Relaxed structures: Ti3Tc on amorphous HfO2

The learned potential PET-MAD made the oxide and the electrode by melting and quenching. DFT then relaxed the atoms toward forces of 0.1 eV/Å.

A periodic stack of oxide and electrode (Hf42O84Tc18Ti54), relaxed in r2SCAN:
198
Lattice="10.5 0 0 0 10.5 0 0 0 25.419" pbc="T T T"
Hf 5.825 4.41 0.059
Hf 1.107 1.561 0.248
Hf 0.192 8.995 0.436
Hf 8.128 1.456 0.539
O 5.289 2.437 0.578
O 9.871 2.774 0.737
O 9.767 0.285 0.788
O 7.536 5.664 0.881
O 1.802 10.264 0.981
O 6.503 0.399 1.204
O 1.744 7.82 1.283
O 4.439 9.182 1.323
O 1.929 5.114 1.585
O 7.18 8.325 1.932
O 9.68 5.005 2.024
O 9.832 7.886 1.991
O 5.589 4.485 2.062
O 1.493 2.223 2.165
O 7.742 2.72 2.276
Hf 0.823 6.475 2.488
Hf 2.752 9.148 2.51
O 4.035 0.844 2.629
Hf 5.491 2.412 2.646
Hf 10.276 3.157 2.845
Hf 7.511 4.781 2.795
Hf 5.91 9.767 2.813
Hf 8.551 7.928 3.546
O 2.016 7.507 3.76
O 4.413 8.753 3.831
O 6.51 1.015 3.866
Hf 2.458 1.785 3.865
O 1.683 10.343 3.894
O 9.685 1.531 3.961
O 7.547 6.315 4.045
O 4.092 2.854 4.243
O 8.897 4.029 4.237
O 1.148 3.524 4.318
O 6.418 3.683 4.254
O 10.164 6.603 4.345
O 6.977 8.898 4.458
Hf 7.848 2.275 4.881
O 9.676 8.972 5.035
Hf 0.084 0.302 5.338
Hf 5.174 7.756 5.361
Hf 1.106 7.752 5.606
O 4.895 5.793 5.697
Hf 4.988 3.791 5.817
Hf 9.127 5.532 5.784
O 1.758 1.569 5.859
O 8.513 0.659 6.057
O 3.272 7.81 6.206
O 6.61 2.723 6.547
Hf 1.025 3.575 6.486
Hf 7.936 9.196 6.51
O 9.313 3.404 6.572
O 3.052 4.043 6.624
O 7.952 7.045 6.559
O 5.869 9 6.727
O 1.311 9.515 6.742
Ti 3.162 5.97 7.044
Ti 1.563 0.912 7.824
Tc 0.557 6.157 7.786
Ti 9.166 1.26 7.854
Ti 2.873 8.658 8.063
Ti 0.077 8.94 8.321
Ti 6.256 2.91 8.446
Ti 8.586 6.843 8.441
Ti 9.293 4.083 8.464
Ti 5.857 8.715 8.633
Ti 3.359 3.667 8.673
Ti 4.041 0.811 9.239
Tc 8.421 9.712 9.258
Tc 0.769 3.108 9.416
Ti 5.178 5.825 9.353
Ti 2.31 6.449 9.737
Ti 0.012 0.551 10.171
Ti 6.441 0.243 10.348
Tc 7.312 5.056 10.318
Tc 2.154 9.619 10.303
Ti 8.117 2.467 10.445
Tc 4.584 8.52 10.547
Ti 5.074 3.091 10.841
Ti 7.418 7.639 10.821
Ti 9.775 5.413 10.931
Ti 0.007 8.145 10.924
Ti 2.264 1.962 10.997
Ti 2.316 4.503 11.769
Ti 4.339 0.43 11.915
Ti 10.156 2.808 11.966
Ti 8.632 0.113 12.174
Ti 5.139 5.888 12.21
Ti 3.093 7.932 12.315
Ti 1.023 10.187 12.615
Ti 7.274 4.096 12.798
Ti 6.286 8.995 12.843
Tc 6.661 1.547 12.857
Tc 0.96 6.451 12.861
Ti 8.043 6.54 13.25
Tc 9.321 8.613 13.178
Ti 4.566 3.193 13.417
Ti 1.513 2.486 13.879
Ti 3.157 10.495 14.125
Ti 10.197 4.63 14.188
Ti 2.846 5.356 14.384
Ti 8.716 2.119 14.464
Tc 5.569 5.841 14.734
Ti 1.829 8.18 14.686
Ti 4.641 8.247 15.014
Tc 8.199 10.287 15.029
Ti 5.776 0.608 15.092
Ti 9.887 7.551 15.323
Tc 3.463 2.246 15.443
Ti 0.541 10.489 15.454
Tc 8.242 5.592 15.606
Ti 7.259 8.116 15.631
Ti 6.494 3.581 15.727
Tc 0.909 5.625 16.196
Tc 3.293 9.975 16.476
Ti 4.223 4.652 16.609
Tc 9.902 1.627 16.655
Tc 3.476 7.083 16.776
Ti 1.61 3.103 16.873
Ti 9.303 3.888 17.088
Tc 1.196 8.412 17.17
Ti 7.482 1.437 17.364
Ti 4.339 1.809 17.518
Ti 9.07 9.527 17.62
Ti 5.829 9.645 17.55
Ti 5.788 6.834 17.709
Ti 9.619 6.562 17.88
Hf 1.232 0.442 18.452
Ti 2.004 6.156 18.545
O 2.299 2.224 18.608
O 7.399 10.269 18.698
O 4.328 0.124 18.787
Hf 6.681 4.138 18.829
O 8.84 4.547 18.907
O 4.771 3.04 19.126
O 8.91 8.036 19.102
O 5.596 8.316 19.145
O 7.252 2.168 19.262
O 6.62 6.091 19.442
O 10.108 10.296 19.529
O 0.197 6.255 19.588
Hf 3.577 8.733 19.588
Hf 0.402 8.348 19.851
O 2.823 5.038 19.955
Hf 5.47 1.27 20.199
Hf 8.592 0.86 20.261
Hf 7.283 8.031 20.293
O 1.982 9.83 20.25
Hf 2.761 3.082 20.402
O 0.656 3.588 20.776
Hf 9.643 4.947 20.785
O 8.042 9.673 21.31
O 5.201 10.063 21.275
O 7.669 4.251 21.387
O 4.371 2.346 21.456
O 8.54 6.712 21.467
O 6.942 1.423 21.607
O 3.245 8.029 21.612
O 2.002 1.425 21.715
O 9.433 1.897 21.732
Hf 2.654 6.008 21.753
O 0.188 8.737 21.822
O 4.703 5.942 22.055
O 0.592 5.972 22.166
O 6.347 7.883 22.233
Hf 6.677 5.758 22.447
O 2.617 3.923 22.455
Hf 1.755 9.949 22.575
Hf 0.672 2.663 22.671
Hf 6.595 10.152 22.759
Hf 7.817 2.736 22.945
Hf 9.967 7.325 23.205
O 5.98 3.836 23.314
O 9.516 3.845 23.318
Hf 4.438 7.808 23.368
Hf 4.125 2.764 23.466
O 5.316 1.063 23.675
O 0.672 0.846 23.759
O 2.862 6.613 23.828
O 3.429 9.579 23.782
O 8.181 6.099 23.932
O 7.921 0.935 24.006
O 0.886 8.616 24.06
O 5.693 6.421 24.527
O 5.952 9.07 24.481
O 1.213 3.448 24.6
O 8.886 8.423 24.744
O 3.07 1.611 24.857
O 3.914 4.321 24.854
O 0.165 6.104 24.9
O 7.649 3.345 25.03
Hf 2.105 5.183 25.064
Hf 9.259 4.697 25.281
Hf 4.543 0.283 25.385
Hf 7.206 7.6 25.399

A periodic stack of oxide and electrode (Hf42O84Tc18Ti54), relaxed in r2SCAN:
198
Lattice="10.5 0 0 0 10.5 0 0 0 24.9504" pbc="T T T"
O 9.625 0.571 0
O 6.807 1.016 0.093
O 6.146 5.173 0.126
O 4.042 3.787 0.248
Hf 2.967 2.039 0.255
Hf 6.312 3.111 0.735
O 8.27 3.702 0.665
O 4.142 8.794 1.02
O 9.775 5.72 1.09
Hf 5.645 7.043 1.114
O 9.363 8.603 1.079
O 6.767 9.05 1.144
Hf 5.312 10.485 1.05
O 1.544 8.76 1.216
O 3.701 6.364 1.281
Hf 10.471 3.88 1.618
Hf 10.463 10.246 1.63
O 2.622 0.583 1.7
O 4.883 1.931 1.718
O 2.063 3.088 1.833
O 7.526 6.362 1.921
Hf 0.529 7.08 1.916
O 10.455 1.814 2.312
Hf 3.433 4.663 2.28
O 5.554 4.431 2.384
O 1.271 5.251 2.517
O 8.715 10.399 2.734
O 7.174 2.47 2.774
Hf 7.866 8.42 2.779
Hf 3.057 9.26 2.949
O 5.765 7.628 3.071
O 5.258 10.346 3.063
Hf 1.972 1.684 3.44
Hf 7.256 4.7 3.393
O 9.739 7.866 3.444
O 9.275 3.965 3.462
O 1.059 10.18 3.472
O 1.781 7.708 3.552
Hf 5.438 1.758 3.741
Hf 8.896 1.734 3.775
O 3.653 2.877 3.96
O 3.598 5.431 4.069
O 3.225 0.369 4.374
O 7.255 6.164 4.722
O 3.863 8.362 4.733
O 7.467 8.764 4.734
O 0.715 2.43 4.816
O 6.112 3.63 4.932
Hf 0.211 8.947 4.932
O 7.102 1.243 5.008
Hf 5.715 7.699 5.13
O 9.587 0.253 5.165
Hf 2.482 6.672 5.254
O 0.158 6.399 5.395
Hf 0.088 4.243 5.508
Hf 4.205 4.038 5.763
O 2.115 4.7 6.036
O 4.639 6.06 6.093
Hf 8.686 6.686 6.114
O 1.845 8.606 6.069
Ti 7.532 2.881 6.305
O 8.732 4.627 6.29
Hf 3.549 10.211 6.338
Hf 7.74 10.208 6.279
O 5.591 9.659 6.359
O 4.178 1.89 6.528
O 9.338 8.633 6.494
Ti 10.35 1.499 6.588
O 6.712 7.394 7.088
Ti 2.163 8.003 7.949
Ti 1.976 5.171 8.043
Ti 5.223 6.077 7.987
Ti 5.747 1.754 8.078
Ti 2.923 2.108 8.085
Tc 1.226 0.359 8.282
Tc 8.626 1.352 8.276
Ti 8.977 4.644 8.297
Ti 5.477 8.868 8.268
Ti 9.844 9.066 8.368
Ti 7.797 7.237 8.804
Tc 6.615 4.043 9.009
Ti 3.346 10.046 9.347
Ti 0.379 3.081 9.36
Tc 0.079 6.57 9.453
Ti 4.192 4.034 9.689
Tc 3.361 6.78 9.735
Ti 7.401 10.116 9.766
Tc 6.278 6.399 10.345
Ti 10.268 0.5 10.383
Ti 8.191 2.518 10.375
Ti 5.124 1.352 10.549
Ti 1.479 8.414 10.66
Ti 2.336 1.693 10.871
Ti 1.639 5.138 10.979
Ti 9.015 5.15 11.132
Ti 9.097 8.154 11.119
Ti 4.823 8.364 11.141
Ti 6.438 3.905 11.725
Ti 10.494 2.777 12.102
Tc 4.408 5.511 12.084
Tc 6.865 9.237 12.21
Ti 8.396 0.584 12.316
Tc 0.684 10.083 12.494
Ti 3.842 3.243 12.658
Ti 3.482 10.163 12.705
Ti 6.949 6.639 12.842
Ti 0.331 7.002 12.848
Ti 2.925 7.301 12.941
Ti 5.845 1.373 13.241
Ti 2.024 1.645 13.839
Ti 8.319 2.932 13.771
Ti 1.567 4.631 13.824
Ti 8.811 8.59 14.066
Ti 9.264 5.428 14.25
Ti 9.974 0.853 14.448
Ti 6.182 4.237 14.365
Ti 5.779 8.901 14.465
Ti 1.237 9.169 14.582
Tc 7.503 0.207 14.866
Ti 4.531 6.185 14.851
Tc 4.112 0.767 15.102
Tc 2.035 6.476 15.398
Tc 7.423 6.6 15.47
Tc 0.235 2.863 15.623
Ti 3.433 3.519 15.621
Ti 3.377 8.591 15.803
Tc 6.331 2.396 15.86
Ti 10.14 7.266 16.237
Ti 8.238 3.993 16.448
Ti 2.099 0.772 16.49
Tc 10.204 9.95 16.456
Ti 0.843 4.761 16.84
Ti 7.975 9.048 16.788
Tc 5.655 4.942 16.976
Ti 5.687 0.254 17.101
Ti 5.706 7.526 17.082
Ti 8.762 1.378 17.204
Tc 4.274 2.506 17.466
Ti 3.428 5.821 17.613
O 10.179 6.154 17.904
O 7.553 4.405 18.215
O 2.594 1.214 18.335
Hf 8.098 6.31 18.533
O 7.076 8.114 18.47
Hf 0.896 2.353 18.685
O 5.101 9.97 18.799
O 1.52 4.307 18.914
O 9.467 1.998 19.078
O 4.149 3.038 19.598
Hf 5.798 4.355 19.612
Hf 0.805 6.189 19.633
O 2.876 6.614 19.614
Hf 4.082 0.921 19.781
Hf 6.705 9.38 20.006
O 9.366 5.961 20.234
O 8.611 10.18 20.171
O 6.895 5.908 20.26
O 2.807 9.926 20.503
O 1.855 2.122 20.707
O 7.192 3.303 20.674
O 0.803 7.969 20.731
O 6.287 0.753 20.849
Hf 8.329 1.639 20.762
Hf 2.753 3.908 20.952
Hf 3.005 7.987 21.147
O 5.06 8.272 21.133
O 1.082 5.036 21.316
O 7.821 8.159 21.343
O 4.604 4.786 21.384
Hf 9.736 9.053 21.441
Hf 8.329 4.874 21.537
O 0.137 0.419 21.935
O 4.072 1.363 21.872
O 9.426 3.07 21.909
Hf 2.239 0.49 22.187
Hf 6.344 7.566 22.591
O 2.519 6.707 22.703
O 8.131 1.011 22.78
O 6.887 5.525 22.8
Hf 5.886 1.056 22.954
O 2.749 3.976 23.016
O 2.627 9.198 23.045
O 9.499 5.547 23.171
O 9.493 8.836 23.312
O 6.321 9.543 23.338
Hf 10.051 1.825 23.432
Hf 4.8 4.748 23.44
Hf 1.051 5.234 23.352
O 5.921 3.025 23.558
O 1.577 1.421 23.874
O 4.752 6.97 23.902
O 4.279 0.778 24.35
O 7.407 7.492 24.385
O 0.337 3.559 24.532
Hf 2.854 7.787 24.527
Hf 8.12 9.607 24.501
Hf 8.184 5.659 24.805
O 1.359 6.506 24.908

A periodic stack of oxide and electrode (Hf42O84Tc18Ti54), relaxed in r2SCAN:
198
Lattice="10.5 0 0 0 10.5 0 0 0 25.1309" pbc="T T T"
O 5.331 4.01 0
Hf 0.724 4.374 0.075
O 0.634 9.277 0.076
O 7.139 9.425 0.09
Hf 0.934 0.775 0.329
O 9.211 0.698 0.366
O 2.983 7.595 0.497
Hf 7.615 4.133 0.63
Hf 4.545 5.968 0.644
O 6.757 5.937 0.805
O 9.203 7.922 0.821
O 5.123 1.52 1.146
Hf 3.58 3.099 1.096
Hf 0.839 7.669 1.32
Hf 7.301 7.83 1.288
O 9.524 3.712 1.66
O 1.646 3.64 1.804
Hf 3.855 9.155 1.849
O 2.207 10.349 1.788
O 5.271 7.597 1.981
O 7.153 2.844 2.115
O 4.186 4.805 2.203
O 0.406 1.388 2.268
Hf 8.902 1.694 2.42
O 0.199 6.094 2.625
O 7.403 0.406 2.808
O 2.474 8.042 2.956
O 10.489 8.684 3.002
O 3.833 2.466 3.126
Hf 5.767 1.687 3.167
O 7.676 8.285 3.247
O 4.719 10.172 3.287
Hf 0.325 4.115 3.399
Hf 0.995 10.359 3.495
O 7.769 5.851 3.645
O 8.998 2.916 4.109
Hf 9.544 7.147 4.074
O 9.61 0.398 4.233
Hf 3.941 4.207 4.196
O 2.064 5.026 4.195
Hf 6.276 7.006 4.384
O 4.476 6.163 4.49
O 5.906 3.488 4.555
Hf 2.507 6.98 4.6
Hf 7.701 9.934 4.659
O 2.33 0.268 4.893
O 6.141 0.828 4.996
O 9.788 5.272 5.031
O 0.81 2.88 5.134
Hf 7.865 4.337 5.235
O 0.741 7.43 5.37
Hf 4.344 10.077 5.365
O 6.096 8.745 5.453
O 8.691 8.171 5.639
O 3.42 8.295 5.785
Hf 9.559 1.825 6.015
O 6.854 6.076 6.05
O 3.478 3.648 6.122
Hf 2.207 1.96 6.428
O 8.315 0.152 6.476
O 4.096 1.198 6.489
O 7.622 2.541 6.538
Hf 5.54 2.662 6.629
Ti 0.188 4.403 6.698
O 0.579 0.826 7.109
Ti 8.637 6.425 7.259
Ti 0.775 7.28 7.388
Ti 6.197 8.655 7.623
Ti 8.944 9.119 7.608
Ti 3.635 8.266 7.741
Ti 6.18 5.553 7.951
Ti 7.362 0.957 8.105
Ti 8.411 3.654 8.128
Ti 3.023 4.565 8.187
Ti 4.575 0.448 8.348
Ti 1.381 10.144 8.581
Ti 0.334 2.323 8.692
Tc 5.164 3.396 9.028
Ti 10.456 5.308 9.22
Tc 2.422 7.102 9.305
Tc 10.178 8.41 9.463
Ti 2.931 2.038 9.737
Ti 7.85 7.339 9.699
Ti 4.913 7.017 9.975
Ti 9.055 0.311 10.213
Tc 7.435 5.016 10.177
Ti 6.452 9.711 10.239
Ti 6.941 2.437 10.584
Ti 3.476 9.522 10.639
Ti 9.48 3.297 10.993
Tc 4.939 1.07 11.131
Ti 4.573 4.434 11.19
Ti 1.926 5.548 11.189
Ti 1.035 0.621 11.282
Tc 1.357 3.122 11.376
Ti 1.051 8.272 11.466
Ti 9.602 6.129 11.831
Ti 8.66 8.734 12.105
Ti 6.657 6.46 12.242
Tc 3.599 7.116 12.202
Tc 5.476 8.909 12.429
Ti 7.239 0.508 12.654
Ti 3.308 2.302 12.684
Tc 5.784 3.279 12.889
Tc 8.2 4.053 13.1
Ti 9.703 1.525 13.317
Ti 2.444 9.736 13.429
Ti 0.405 4.187 13.534
Tc 1.09 7.047 13.588
Ti 3.156 5.076 13.823
Ti 4.917 0.409 14.155
Ti 10.255 9.17 14.308
Tc 1.508 1.859 14.371
Ti 8.713 6.265 14.418
Ti 6.983 8.447 14.457
Ti 5.979 5.389 14.692
Ti 4.242 7.916 14.666
Ti 6.72 2.38 14.949
Tc 8.448 0.157 15.108
Tc 4.083 3.258 15.198
Ti 9.198 3.429 15.546
Tc 2.908 10.416 15.624
Ti 0.54 5.904 15.765
Ti 1.814 8.297 16.063
Tc 5.922 10.003 16.199
Ti 0.192 0.849 16.253
Ti 1.75 3.533 16.385
Ti 3.849 5.681 16.551
Tc 6.082 7.059 16.637
Ti 4.639 1.659 16.844
Ti 8.531 8.687 16.921
Tc 8.341 6.053 17.04
Ti 6.666 4.106 17.299
Ti 7.611 1.338 17.364
Ti 4.235 8.63 17.554
Ti 9.956 4.349 18.046
O 2.014 8.175 18.033
O 0.841 0.783 18.203
O 3.467 5.633 18.468
O 3.889 2.049 18.594
Hf 1.546 6.264 18.846
O 8.876 9.073 18.839
Hf 0.499 9.388 18.834
O 1.264 3.427 18.908
O 6.168 3.988 19.21
Hf 5.247 6.259 19.218
O 7.668 1.257 19.278
Hf 2.128 1.709 19.478
O 4.489 8.228 19.519
O 9.244 3.578 19.646
Hf 8.845 7.064 19.644
Hf 5.668 1.881 19.671
O 0.354 7.671 20.052
O 2.14 9.968 20.19
O 7.014 6.151 20.383
O 5.962 10.479 20.501
O 1.94 5.379 20.69
Hf 8.049 10.203 20.665
O 10.118 10.246 20.72
Hf 7.696 4.203 20.756
O 3.855 1.308 20.912
Hf 0.324 4.057 20.906
Hf 4.201 9.679 20.877
O 7.683 8.318 21.091
O 9.326 5.663 21.348
O 4.586 6.095 21.28
O 1.486 2.325 21.393
O 6.46 2.699 21.416
Hf 0.953 9.378 21.949
O 9.17 3.113 22.029
Hf 6.399 7.013 22.244
Hf 2.914 5.613 22.372
O 5.118 8.711 22.409
O 2.297 7.609 22.532
O 3.768 3.675 22.628
Hf 2.961 1.775 22.725
O 6.852 4.976 22.67
O 2.828 10.127 22.736
O 8.125 0.138 22.823
O 10.153 8.192 22.923
O 0.891 4.86 22.955
Hf 5.703 3.414 23.154
O 0.208 0.301 23.332
Hf 9.647 6.222 23.285
O 4.98 1.431 23.377
Hf 9.163 1.847 23.466
O 7.884 7.34 23.639
O 4.715 6.661 23.822
Hf 3.634 8.437 23.797
Hf 9.129 9.304 24.322
O 7.313 2.454 24.379
O 0.255 2.556 24.499
O 9.076 4.709 24.508
Hf 6.031 0.611 24.811
O 2.655 1.794 24.821
O 2.847 4.776 25.005
O 0.505 6.381 24.961
O 4.508 9.731 25.126

A periodic stack of oxide and electrode (Hf42O84Tc18Ti54), relaxed in r2SCAN:
198
Lattice="10.5 0 0 0 10.5 0 0 0 25.3758" pbc="T T T"
Hf 5.589 1.917 0.043
Hf 3.16 9.264 0.026
Hf 8.279 4.744 0.213
Hf 8.762 9.107 0.295
Hf 5.633 6.863 0.424
O 1.928 0.369 0.58
O 4.435 0.414 0.801
O 6.944 8.576 0.916
O 1.395 5.307 0.994
O 9.813 7.539 1.105
O 1.808 8.097 1.097
O 7.022 0.954 1.213
O 5.096 3.35 1.283
O 4.003 5.927 1.534
O 7.045 5.672 1.629
O 4.452 8.455 1.572
O 0.049 2.202 1.718
O 2.637 3.175 1.717
O 9.501 4.798 1.768
O 9.682 9.953 1.854
Hf 5.83 9.981 2.277
Hf 2.799 1.068 2.359
Hf 8.701 1.382 2.439
Hf 0.757 4.036 2.473
Hf 0.355 8.299 2.725
O 7.828 3.088 2.757
Hf 4.231 4.211 2.833
O 1.712 9.996 3.118
Hf 3.928 7.368 3.226
O 4.388 0.451 3.327
Hf 8.133 5.04 3.406
O 7.511 10.483 3.463
O 9.781 6.783 3.678
O 5.032 5.789 3.797
O 1.983 7.307 3.758
O 2.34 4.64 3.911
O 5.395 8.679 3.911
O 1.919 1.912 3.998
O 9.918 4.108 4.174
O 9.712 1.267 4.393
O 4.47 2.997 4.359
O 10.126 9.187 4.655
O 7.544 6.511 4.845
Hf 1.061 0.144 4.903
O 6.754 4.197 4.991
Hf 8.204 0.076 5.312
Hf 2.221 6.161 5.524
O 3.936 7.335 5.451
Hf 2.721 3.052 5.553
Hf 9.287 7.353 5.551
O 6.172 0.396 5.706
Hf 4.704 9.441 5.716
Hf 5.937 2.517 5.808
Hf 9.898 3.026 5.84
Hf 5.81 5.883 5.795
O 2.653 9.811 5.888
O 8.028 2.065 6.066
O 1.161 4.323 6.209
O 8.08 8.817 6.168
O 1.025 1.77 6.279
O 3.763 4.843 6.276
O 0.709 7.161 6.395
O 4.01 1.783 6.458
O 5.726 8.337 7.108
Ti 2.496 9.544 7.883
Ti 7.827 1.801 8.024
Ti 7.472 8.832 8.021
Ti 8.326 5.327 8.145
Ti 0.928 1.305 8.201
Ti 0.886 4.407 8.156
Ti 4.292 1.74 8.313
Ti 4.135 4.937 8.275
Tc 6.072 6.607 8.413
Ti 0.547 7.04 8.385
Tc 6.196 3.519 8.648
Tc 4.833 9.281 8.812
Tc 9.256 0.042 9.078
Tc 9.513 3.111 9.192
Tc 2.11 2.834 9.649
Tc 8.843 7.39 9.583
Tc 0.83 9.164 9.672
Ti 3.255 7.735 9.913
Ti 6.207 0.226 10.175
Ti 3.211 0.378 10.434
Tc 10.266 5.168 10.498
Ti 2.385 5.038 10.701
Ti 7.566 5.076 10.738
Ti 6.545 7.745 10.665
Ti 0.099 1.197 10.848
Ti 4.84 3.157 10.763
Ti 7.824 2.186 10.891
Tc 5.029 5.679 10.852
Ti 8.896 9.474 11.299
Ti 0.563 7.242 11.436
Ti 4.681 9.171 12.143
Ti 2.108 2.372 12.186
Ti 1.694 9.478 12.168
Tc 8.686 6.671 12.406
Ti 9.637 3.483 12.475
Ti 5.235 1.337 12.648
Ti 3.369 6.809 12.566
Ti 6.83 3.793 13.037
Tc 3.904 4.1 12.961
Tc 7.065 9.243 13.046
Ti 6.217 6.555 13.288
Ti 1.057 5.19 13.377
Ti 0.131 0.786 13.546
Ti 7.927 1.21 13.525
Ti 9.583 8.585 13.865
Ti 3.268 0.181 14.14
Ti 1.684 7.638 14.491
Ti 2.112 2.903 14.743
Ti 8.954 5.53 14.667
Ti 4.443 8.041 14.93
Ti 3.575 5.458 14.954
Ti 5.178 2.865 15.08
Ti 5.946 10.372 15.059
Ti 9.725 2.734 15.28
Tc 7.675 7.611 15.367
Ti 1.107 9.929 15.702
Tc 0.774 4.919 15.896
Ti 8.858 10.435 15.854
Tc 7.494 2.787 16.06
Ti 6.391 5.64 16.209
Tc 3.523 1.623 16.389
Ti 10.092 7.563 16.54
Tc 2.188 7.06 16.763
Ti 1.007 1.792 17.081
Ti 3.56 9.547 17.051
Ti 6.437 8.569 17.229
Ti 3.028 4.022 17.346
Ti 8.849 4.892 17.338
Ti 5.81 1.022 17.606
Ti 4.278 6.649 17.575
Ti 5.881 3.653 17.86
Ti 8.584 1.812 18.043
O 10.446 7.77 18.46
Hf 0.871 9.605 18.705
O 1.041 1.328 18.955
O 2.908 9.573 18.993
Hf 6.703 6.21 19.142
O 7.389 0.761 19.231
O 2.786 3.567 19.226
O 4.85 0.509 19.273
O 8.792 5.584 19.311
O 6.824 8.388 19.295
Hf 3.085 1.546 19.365
O 9.31 2.729 19.722
O 6.589 4.012 19.695
O 4.651 6.84 19.68
Hf 4.798 8.999 19.793
O 9.794 10.335 19.837
Hf 3.417 5.229 20.187
Hf 10.488 6.834 20.248
Hf 6.048 1.914 20.383
O 1.694 5.932 20.556
Hf 8.052 9.665 20.639
O 1.028 8.525 20.83
Hf 8.38 4.175 20.879
Hf 10.481 1.524 20.972
O 2.072 0.673 21.089
O 8.915 7.867 21.12
O 4.18 2.111 21.16
O 6.111 10.257 21.183
O 3.944 8.839 21.67
O 1.413 3.101 21.804
O 4.413 4.798 21.813
O 9.821 5.497 21.808
O 8.752 0.602 21.941
O 7.154 5.585 21.885
O 6.927 2.92 22.035
O 9.448 2.977 22.213
Hf 2.078 9.428 22.235
Hf 2.839 1.958 22.76
Hf 8.414 6.965 22.924
O 7.139 8.526 22.898
Hf 5.46 9.608 23.035
Hf 5.789 4.554 23.13
O 0.963 0.743 23.214
Hf 0.358 4.198 23.237
O 3.541 0.088 23.538
Hf 8.185 1.83 23.475
O 6.404 0.76 23.83
O 1.811 5.523 23.92
O 4.324 2.937 23.987
O 1.908 8.392 23.966
O 9.67 8.165 24.064
O 9.643 5.629 24.341
O 1.756 2.963 24.416
O 7.101 6.115 24.431
O 4.791 8.315 24.479
O 9.634 3.067 24.625
O 7.045 3.33 24.631
O 4.656 5.49 24.554
O 9.148 0.505 24.809
Hf 0.451 1.434 25.122
Hf 0.741 7.003 25.062
Hf 3.008 4.498 25.294
